Relaxed crystal structures

Hg2MnPt3Se6 (P-3m1), relaxed in r2SCAN:
{"group": "P-3m1", "cell": {"a": 7.39, "c": 5.426}, "sites": [["Hg", "2d", "1/3", "2/3", 0.3473], ["Mn", "1a", 0, 0, 0], ["Pt", "3e", 0.5, 0, 0], ["Se", "6i", 0.1743, 0.8257, 0.7564]]}

Na2MnSe3 (C2/m), relaxed in r2SCAN:
{"group": "C2/m", "cell": {"a": 6.69, "b": 11.612, "c": 7.169, "beta": 108.77}, "sites": [["Mn", "4g", 0, 0.1677, 0], ["Na", "2b", 0, 0.5, 0], ["Na", "2c", 0, 0, 0.5], ["Na", "4h", 0, 0.6534, 0.5], ["Se", "4i", 0.1945, 0, 0.2066], ["Se", "8j", 0.2599, 0.3105, 0.2061]]}

Na3Mg2MnSe6 (C2/m), relaxed in r2SCAN:
{"group": "C2/m", "cell": {"a": 6.592, "b": 11.423, "c": 7.318, "beta": 107.63}, "sites": [["Mg", "4g", 0, 0.1665, 0], ["Mn", "2b", 0, 0.5, 0], ["Na", "2c", 0, 0, 0.5], ["Na", "4h", 0, 0.6678, 0.5], ["Se", "4i", 0.2586, 0, 0.2108], ["Se", "8j", 0.227, 0.3434, 0.2127]]}

Na5Mg3Mn2Se10 (C2/m), relaxed in r2SCAN:
{"group": "C2/m", "cell": {"a": 6.612, "b": 18.986, "c": 7.275, "beta": 107.59}, "sites": [["Mn", "4g", 0, 0.0994, 0], ["Mg", "4g", 0, 0.2997, 0], ["Mg", "2b", 0, 0.5, 0], ["Na", "2c", 0, 0, 0.5], ["Na", "4h", 0, 0.2011, 0.5], ["Na", "4h", 0, 0.4008, 0.5], ["Se", "4i", 0.2175, 0, 0.2009], ["Se", "8j", 0.2263, 0.1918, 0.2131], ["Se", "8j", 0.2557, 0.3987, 0.2115]]}

Na5Li2Mn3Se10 (C2/m), relaxed in r2SCAN:
{"group": "C2/m", "cell": {"a": 6.537, "b": 19.14, "c": 7.119, "beta": 108.67}, "sites": [["Li", "4g", 0, 0.1035, 0], ["Mn", "4g", 0, 0.3012, 0], ["Mn", "2b", 0, 0.5, 0], ["Na", "2c", 0, 0, 0.5], ["Na", "4h", 0, 0.1931, 0.5], ["Na", "4h", 0, 0.4002, 0.5], ["Se", "4i", 0.2457, 0, 0.2015], ["Se", "8j", 0.2501, 0.2108, 0.2034], ["Se", "8j", 0.2135, 0.4003, 0.2044]]}

Na5Ca3Mn2Se10 (C2/m), relaxed in r2SCAN:
{"group": "C2/m", "cell": {"a": 6.979, "b": 19.812, "c": 7.3, "beta": 108.32}, "sites": [["Mn", "4g", 0, 0.0984, 0], ["Ca", "4g", 0, 0.2978, 0], ["Ca", "2b", 0, 0.5, 0], ["Na", "2c", 0, 0, 0.5], ["Na", "4h", 0, 0.2011, 0.5], ["Na", "4h", 0, 0.4034, 0.5], ["Se", "4i", 0.2002, 0, 0.2014], ["Se", "8j", 0.2246, 0.1845, 0.2257], ["Se", "8j", 0.2758, 0.3986, 0.2205]]}

Na2MgMnSe4 (P21/m), relaxed in r2SCAN:
{"group": "P2_1/m", "cell": {"a": 13.27, "b": 3.803, "c": 7.279, "beta": 107.83}, "sites": [["Mn", "2e", 0.1251, 0.25, -0.0005], ["Mg", "2e", 0.6188, 0.25, -0.0003], ["Na", "2e", 0.8728, 0.25, 0.492], ["Na", "2e", 0.3791, 0.25, 0.5018], ["Se", "2e", 0.9916, 0.25, 0.1919], ["Se", "2e", 0.7711, 0.25, 0.7969], ["Se", "2e", 0.497, 0.25, 0.2287], ["Se", "2e", 0.2419, 0.25, 0.7924]]}

Na2MgMnSe4 (C2/m), relaxed in r2SCAN:
{"group": "C2/m", "cell": {"a": 13.749, "b": 3.825, "c": 6.661, "beta": 99.63}, "sites": [["Mn", "2a", 0, 0, 0], ["Mg", "2d", 0, 0.5, 0.5], ["Na", "4i", 0.2491, 0, 0.7423], ["Se", "4i", 0.602, 0, 0.8849], ["Se", "4i", 0.1069, 0, 0.3518]]}

Na5Mg3Mn2Se10 (C2/m), relaxed in PBEsol:
{"group": "C2/m", "cell": {"a": 6.444, "b": 19.007, "c": 7.306, "beta": 107.34}, "sites": [["Mg", "4g", 0, 0.096, 0], ["Mn", "4g", 0, 0.2993, 0], ["Mg", "2b", 0, 0.5, 0], ["Na", "2c", 0, 0, 0.5], ["Na", "4h", 0, 0.1988, 0.5], ["Na", "4h", 0, 0.4017, 0.5], ["Se", "4i", 0.2375, 0, 0.2293], ["Se", "8j", 0.2452, 0.2073, 0.1935], ["Se", "8j", 0.222, 0.3904, 0.21]]}
